Relaxed structures from a DFT study of a single Co adatom on monolayer MoTe2

They can include metastable forms and reference structures, such as a clean host or a free molecule. Learned potentials proposed many of the starting structures, and made any amorphous part.

A clean slab (16 Mo and 32 Te atoms), relaxed in r2SCAN+rVV10:
48
Lattice="14.1584 0 0 7.0792 12.2615 0 0 0 19.1" pbc="T T F"
Te 1.77 1.022 2
Te 5.309 1.022 2
Te 8.849 1.022 2
Te 12.389 1.022 2
Te 3.54 4.087 2
Te 7.079 4.087 2
Te 10.619 4.087 2
Te 14.158 4.087 2
Te 5.309 7.153 2
Te 8.849 7.153 2
Te 12.389 7.153 2
Te 15.928 7.153 2
Te 7.079 10.218 2
Te 10.619 10.218 2
Te 14.158 10.218 2
Te 17.698 10.218 2
Mo 0 0 3.794
Mo 3.54 0 3.794
Mo 7.079 0 3.794
Mo 10.619 0 3.794
Mo 1.77 3.065 3.794
Mo 5.309 3.065 3.794
Mo 8.849 3.065 3.794
Mo 12.389 3.065 3.794
Mo 3.54 6.131 3.794
Mo 7.079 6.131 3.794
Mo 10.619 6.131 3.794
Mo 14.158 6.131 3.794
Mo 5.309 9.196 3.794
Mo 8.849 9.196 3.794
Mo 12.389 9.196 3.794
Mo 15.928 9.196 3.794
Te 1.77 1.022 5.588
Te 5.309 1.022 5.588
Te 8.849 1.022 5.588
Te 12.389 1.022 5.588
Te 3.54 4.087 5.588
Te 7.079 4.087 5.588
Te 10.619 4.087 5.588
Te 14.158 4.087 5.588
Te 5.309 7.153 5.588
Te 8.849 7.153 5.588
Te 12.389 7.153 5.588
Te 15.928 7.153 5.588
Te 7.079 10.218 5.588
Te 10.619 10.218 5.588
Te 14.158 10.218 5.588
Te 17.698 10.218 5.588

A clean slab (16 Mo and 32 Te atoms), relaxed in rev-vdW-DF2:
48
Lattice="14.1524 0 0 7.0762 12.2564 0 0 0 19.092" pbc="T T F"
Te 1.769 1.021 1.983
Te 5.307 1.021 1.983
Te 8.845 1.021 1.983
Te 12.383 1.021 1.983
Te 3.538 4.085 1.983
Te 7.076 4.085 1.983
Te 10.614 4.085 1.983
Te 14.152 4.085 1.983
Te 5.307 7.15 1.983
Te 8.845 7.15 1.983
Te 12.383 7.15 1.983
Te 15.921 7.15 1.983
Te 7.076 10.214 1.983
Te 10.614 10.214 1.983
Te 14.152 10.214 1.983
Te 17.691 10.214 1.983
Mo 0 0 3.792
Mo 3.538 0 3.792
Mo 7.076 0 3.792
Mo 10.614 0 3.792
Mo 1.769 3.064 3.792
Mo 5.307 3.064 3.792
Mo 8.845 3.064 3.792
Mo 12.383 3.064 3.792
Mo 3.538 6.128 3.792
Mo 7.076 6.128 3.792
Mo 10.614 6.128 3.792
Mo 14.152 6.128 3.792
Mo 5.307 9.192 3.792
Mo 8.845 9.192 3.792
Mo 12.383 9.192 3.792
Mo 15.921 9.192 3.792
Te 1.769 1.021 5.603
Te 5.307 1.021 5.603
Te 8.845 1.021 5.603
Te 12.383 1.021 5.603
Te 3.538 4.085 5.603
Te 7.076 4.085 5.603
Te 10.614 4.085 5.603
Te 14.152 4.085 5.603
Te 5.307 7.15 5.603
Te 8.845 7.15 5.603
Te 12.383 7.15 5.603
Te 15.921 7.15 5.603
Te 7.076 10.214 5.603
Te 10.614 10.214 5.603
Te 14.152 10.214 5.603
Te 17.691 10.214 5.603

A clean slab (16 Mo and 32 Te atoms), relaxed in PBEsol:
48
Lattice="13.9651 0 0 6.9826 12.0942 0 0 0 18.8393" pbc="T T F"
Te 1.746 1.008 1.939
Te 5.237 1.008 1.939
Te 8.728 1.008 1.939
Te 12.22 1.008 1.939
Te 3.491 4.031 1.939
Te 6.983 4.031 1.939
Te 10.474 4.031 1.939
Te 13.965 4.031 1.939
Te 5.237 7.055 1.939
Te 8.728 7.055 1.939
Te 12.22 7.055 1.939
Te 15.711 7.055 1.939
Te 6.983 10.079 1.939
Te 10.474 10.079 1.939
Te 13.965 10.079 1.939
Te 17.456 10.079 1.939
Mo 0 0 3.742
Mo 3.491 0 3.742
Mo 6.983 0 3.742
Mo 10.474 0 3.742
Mo 1.746 3.024 3.742
Mo 5.237 3.024 3.742
Mo 8.728 3.024 3.742
Mo 12.22 3.024 3.742
Mo 3.491 6.047 3.742
Mo 6.983 6.047 3.742
Mo 10.474 6.047 3.742
Mo 13.965 6.047 3.742
Mo 5.237 9.071 3.742
Mo 8.728 9.071 3.742
Mo 12.22 9.071 3.742
Mo 15.711 9.071 3.742
Te 1.746 1.008 5.546
Te 5.237 1.008 5.546
Te 8.728 1.008 5.546
Te 12.22 1.008 5.546
Te 3.491 4.031 5.546
Te 6.983 4.031 5.546
Te 10.474 4.031 5.546
Te 13.965 4.031 5.546
Te 5.237 7.055 5.546
Te 8.728 7.055 5.546
Te 12.22 7.055 5.546
Te 15.711 7.055 5.546
Te 6.983 10.079 5.546
Te 10.474 10.079 5.546
Te 13.965 10.079 5.546
Te 17.456 10.079 5.546
